Relaxed structures: monolayer MoSi2N4 on Ti(10-10)

The learned potential PET-MAD placed the sheet on the contact. DFT then relaxed the sheet and the contact's outer planes.

The sheet on a slab of the contact (Mo15N60Si30Ti64), relaxed in r2SCAN+rVV10:
169
Lattice="-1.4446 7.5066 0 -14.4464 0 0 0 0 31.8467" pbc="T T F"
Ti -10.835 0 7.094
Ti -3.612 0 7.094
Ti -13.002 1.877 7.094
Ti -5.779 1.877 7.094
Ti -7.946 3.753 7.094
Ti -0.722 3.753 7.094
Ti -10.113 5.63 7.094
Ti -2.889 5.63 7.094
Ti -8.307 0.938 7.984
Ti -1.083 0.938 7.984
Ti -10.474 2.815 7.984
Ti -3.25 2.815 7.984
Ti -12.641 4.692 7.984
Ti -5.417 4.692 7.984
Ti -14.808 6.568 7.984
Ti -7.584 6.568 7.984
Ti -11.918 0.938 9.496
Ti -4.695 0.938 9.496
Ti -14.085 2.815 9.496
Ti -6.862 2.815 9.496
Ti -9.029 4.692 9.496
Ti -1.806 4.692 9.496
Ti -11.196 6.568 9.496
Ti -3.973 6.568 9.496
Ti -7.223 0 10.488
Ti 0 0 10.488
Ti -9.39 1.877 10.488
Ti -2.167 1.877 10.488
Ti -11.557 3.753 10.488
Ti -4.334 3.753 10.488
Ti -13.724 5.63 10.488
Ti -6.501 5.63 10.488
Ti -10.835 0 12.057
Ti -3.612 0 12.057
Ti -13.002 1.877 12.057
Ti -5.779 1.877 12.057
Ti -7.946 3.753 12.057
Ti -0.722 3.753 12.057
Ti -10.113 5.63 12.057
Ti -2.889 5.63 12.057
Ti -8.307 0.938 13.038
Ti -1.083 0.938 13.038
Ti -10.474 2.815 13.038
Ti -3.25 2.815 13.038
Ti -12.641 4.692 13.038
Ti -5.417 4.692 13.038
Ti -14.808 6.568 13.038
Ti -7.584 6.568 13.038
Ti -1.726 4.622 14.445
Ti -12.05 1.014 14.544
Ti -6.864 2.823 14.49
Ti -14.086 2.854 14.465
Ti -11.199 6.596 14.524
Ti -4.735 0.978 14.601
Ti -9.007 4.647 14.562
Ti -3.988 6.532 14.559
Ti -9.658 1.836 15.534
Ti -2.16 1.765 15.508
Ti -11.646 3.818 15.461
Ti -4.006 3.712 15.614
Ti -6.501 5.705 15.573
Ti -13.664 5.99 15.583
Ti -1.563 7.137 15.581
Ti -8.668 7.344 15.56
N -10.411 1.533 17.833
N -1.768 1.536 17.792
N -11.882 4.025 17.809
N -3.3 4.111 17.82
N -13.323 6.492 17.824
N -7.604 6.531 17.816
N -1.796 6.567 17.79
N -13.341 1.548 17.89
N -7.599 1.513 17.868
N -4.757 1.531 17.89
N -9.023 4.007 17.923
N -14.797 4.053 17.887
N -6.142 4.066 17.857
N -10.42 6.538 17.884
N -4.755 6.56 17.873
Si -3.266 2.386 18.206
Si -1.816 4.89 18.334
Si -14.776 7.38 18.326
Si -3.27 7.374 18.328
Si -11.892 2.35 18.353
Si -14.787 2.378 18.365
Si -6.156 2.375 18.383
Si -13.343 4.838 18.401
Si -10.447 4.87 18.393
Si -7.601 4.858 18.407
Si -4.712 4.919 18.424
Si -11.88 7.351 18.352
Si -6.17 7.404 18.4
Si -9.006 2.364 18.461
Si -9.023 7.374 18.462
N -3.249 2.38 20.009
N -14.808 2.368 20.081
N -11.888 2.373 20.08
N -6.163 2.383 20.107
N -13.334 4.864 20.101
N -10.472 4.871 20.113
N -7.582 4.885 20.121
N -4.709 4.883 20.121
N -1.818 4.888 20.06
N -14.792 7.358 20.059
N -11.907 7.373 20.081
N -6.169 7.37 20.113
N -3.25 7.375 20.053
N -9.019 2.362 20.152
N -9.013 7.373 20.15
Mo -11.914 0.697 21.324
Mo -3.249 0.715 21.306
Mo -0.357 0.698 21.309
Mo -13.358 3.195 21.329
Mo -4.689 3.205 21.326
Mo -1.812 3.205 21.3
Mo -14.805 5.701 21.318
Mo -3.25 5.715 21.328
Mo -9.029 0.698 21.373
Mo -6.136 0.714 21.372
Mo -10.472 3.204 21.363
Mo -7.579 3.213 21.376
Mo -11.913 5.707 21.351
Mo -9.027 5.704 21.375
Mo -6.141 5.715 21.367
N -14.812 2.365 22.554
N -11.922 2.361 22.579
N -9.029 2.371 22.613
N -6.126 2.383 22.6
N -3.243 2.373 22.552
N -13.366 4.866 22.573
N -10.477 4.872 22.604
N -7.58 4.879 22.614
N -4.684 4.873 22.583
N -1.805 4.87 22.554
N -14.807 7.37 22.556
N -11.926 7.373 22.59
N -9.027 7.377 22.615
N -6.125 7.39 22.591
N -3.247 7.385 22.554
Si -14.808 2.367 24.289
Si -11.92 2.367 24.315
Si -9.027 2.374 24.345
Si -6.132 2.377 24.335
Si -3.245 2.371 24.292
Si -13.365 4.869 24.307
Si -10.474 4.874 24.338
Si -7.579 4.878 24.347
Si -4.688 4.874 24.316
Si -1.803 4.869 24.289
Si -14.808 7.371 24.293
Si -11.921 7.375 24.326
Si -9.025 7.379 24.346
Si -6.131 7.38 24.324
Si -3.247 7.375 24.29
N -13.367 1.531 24.794
N -10.477 1.536 24.825
N -7.578 1.543 24.838
N -4.683 1.543 24.814
N -1.804 1.535 24.787
N -14.809 4.033 24.792
N -11.923 4.035 24.815
N -9.028 4.044 24.84
N -6.131 4.045 24.831
N -3.242 4.036 24.796
N -13.368 6.537 24.804
N -10.476 6.544 24.832
N -7.575 6.549 24.835
N -4.685 6.543 24.807
N -1.805 6.537 24.784

The sheet on a slab of the contact (Mo15N60Si30Ti80), relaxed in r2SCAN+rVV10:
185
Lattice="-1.4446 7.5066 0 -14.4464 0 0 0 0 34.3942" pbc="T T F"
Ti -11.918 0.938 7.096
Ti -4.695 0.938 7.096
Ti -14.085 2.815 7.096
Ti -6.862 2.815 7.096
Ti -9.029 4.692 7.096
Ti -1.806 4.692 7.096
Ti -11.196 6.568 7.096
Ti -3.973 6.568 7.096
Ti -7.223 0 7.973
Ti 0 0 7.973
Ti -9.39 1.877 7.973
Ti -2.167 1.877 7.973
Ti -11.557 3.753 7.973
Ti -4.334 3.753 7.973
Ti -13.724 5.63 7.973
Ti -6.501 5.63 7.973
Ti -10.835 0 9.481
Ti -3.612 0 9.481
Ti -13.002 1.877 9.481
Ti -5.779 1.877 9.481
Ti -7.946 3.753 9.481
Ti -0.722 3.753 9.481
Ti -10.113 5.63 9.481
Ti -2.889 5.63 9.481
Ti -8.307 0.938 10.453
Ti -1.083 0.938 10.453
Ti -10.474 2.815 10.453
Ti -3.25 2.815 10.453
Ti -12.641 4.692 10.453
Ti -5.417 4.692 10.453
Ti -14.808 6.568 10.453
Ti -7.584 6.568 10.453
Ti -11.918 0.938 12.06
Ti -4.695 0.938 12.06
Ti -14.085 2.815 12.06
Ti -6.862 2.815 12.06
Ti -9.029 4.692 12.06
Ti -1.806 4.692 12.06
Ti -11.196 6.568 12.06
Ti -3.973 6.568 12.06
Ti -7.223 0 13.006
Ti 0 0 13.006
Ti -9.39 1.877 13.006
Ti -2.167 1.877 13.006
Ti -11.557 3.753 13.006
Ti -4.334 3.753 13.006
Ti -13.724 5.63 13.006
Ti -6.501 5.63 13.006
Ti -10.835 0 14.591
Ti -3.612 0 14.591
Ti -13.002 1.877 14.591
Ti -5.779 1.877 14.591
Ti -7.946 3.753 14.591
Ti -0.722 3.753 14.591
Ti -10.113 5.63 14.591
Ti -2.889 5.63 14.591
Ti -8.307 0.938 15.591
Ti -1.083 0.938 15.591
Ti -10.474 2.815 15.591
Ti -3.25 2.815 15.591
Ti -12.641 4.692 15.591
Ti -5.417 4.692 15.591
Ti -14.808 6.568 15.591
Ti -7.584 6.568 15.591
Ti -11.848 0.879 16.958
Ti -6.859 2.834 17.043
Ti -11.204 6.612 16.993
Ti -3.985 6.588 17.011
Ti -4.692 0.912 17.062
Ti -14.105 2.771 17.092
Ti -1.833 4.737 17.104
Ti -9.178 4.753 17.074
Ti -7.308 0.018 17.99
Ti -13.72 5.501 18.036
Ti -2.203 1.878 18.075
Ti -9.326 2.216 18.118
Ti -11.674 3.364 18.132
Ti -4.34 3.856 18.062
Ti -6.804 5.492 18.083
Ti -15.552 7.482 18.159
N -11.894 2.762 20.338
N -13.312 5.242 20.336
N -10.445 0.246 20.431
N -7.528 0.216 20.351
N -13.393 0.3 20.366
N -1.785 0.255 20.398
N -8.969 2.685 20.368
N -6.071 2.722 20.443
N -3.24 2.718 20.367
N -14.84 2.752 20.426
N -10.437 5.248 20.434
N -7.5 5.225 20.372
N -4.681 5.197 20.396
N -1.838 5.225 20.438
N -4.665 0.198 20.465
Si -14.804 6.086 20.772
Si -8.989 1.031 20.942
Si -11.909 1.084 20.879
Si -6.093 1.056 20.939
Si -7.526 3.538 20.903
Si -13.363 3.572 20.879
Si -10.424 3.572 20.866
Si -8.983 6.047 20.89
Si -11.88 6.079 20.911
Si -3.24 6.069 20.923
Si -3.242 1.047 20.956
Si -0.358 1.112 20.973
Si -4.667 3.551 21.002
Si -1.81 3.591 20.95
Si -6.092 6.058 20.995
N -11.911 1.08 22.605
N -8.98 1.055 22.643
N -13.342 3.571 22.603
N -10.438 3.55 22.602
N -7.554 3.565 22.629
N -14.786 6.08 22.564
N -11.9 6.067 22.627
N -8.978 6.069 22.619
N -3.253 6.078 22.648
N -6.117 1.058 22.659
N -3.226 1.074 22.668
N -0.354 1.074 22.669
N -4.657 3.564 22.692
N -1.812 3.562 22.663
N -6.105 6.055 22.688
Mo -13.348 6.905 23.848
Mo -13.342 1.908 23.875
Mo -10.451 1.893 23.862
Mo -7.558 1.897 23.894
Mo -4.672 1.894 23.918
Mo -1.786 1.906 23.914
Mo -14.785 4.413 23.857
Mo -11.893 4.397 23.855
Mo -9.004 4.395 23.868
Mo -6.118 4.394 23.915
Mo -3.226 4.411 23.917
Mo -10.448 6.893 23.872
Mo -7.561 6.899 23.903
Mo -4.669 6.909 23.918
Mo -1.781 6.903 23.874
N -11.896 1.064 25.1
N -9.011 1.057 25.116
N -6.122 1.06 25.146
N -0.329 1.065 25.13
N -13.338 3.577 25.102
N -10.452 3.561 25.1
N -7.571 3.564 25.133
N -1.771 3.582 25.138
N -14.78 6.073 25.101
N -11.901 6.065 25.1
N -9.011 6.059 25.12
N -3.218 6.08 25.145
N -3.226 1.068 25.158
N -4.672 3.566 25.158
N -6.119 6.067 25.154
Si -11.895 1.062 26.836
Si -13.339 3.568 26.838
Si -10.453 3.563 26.837
Si -14.781 6.071 26.84
Si -11.898 6.066 26.835
Si -9.01 1.06 26.85
Si -6.12 1.064 26.881
Si -3.225 1.069 26.892
Si -0.334 1.066 26.863
Si -7.566 3.566 26.868
Si -4.671 3.57 26.89
Si -1.777 3.572 26.872
Si -9.01 6.065 26.857
Si -6.118 6.071 26.886
Si -3.223 6.075 26.88
N -13.334 0.228 27.343
N -10.454 0.225 27.337
N -11.896 2.73 27.331
N -9.013 2.729 27.347
N -13.339 5.234 27.334
N -10.457 5.23 27.337
N -7.568 0.226 27.357
N -4.674 0.234 27.383
N -1.776 0.236 27.376
N -14.777 2.735 27.354
N -6.121 2.734 27.375
N -3.221 2.74 27.38
N -7.567 5.234 27.366
N -4.669 5.241 27.381
N -1.774 5.242 27.361
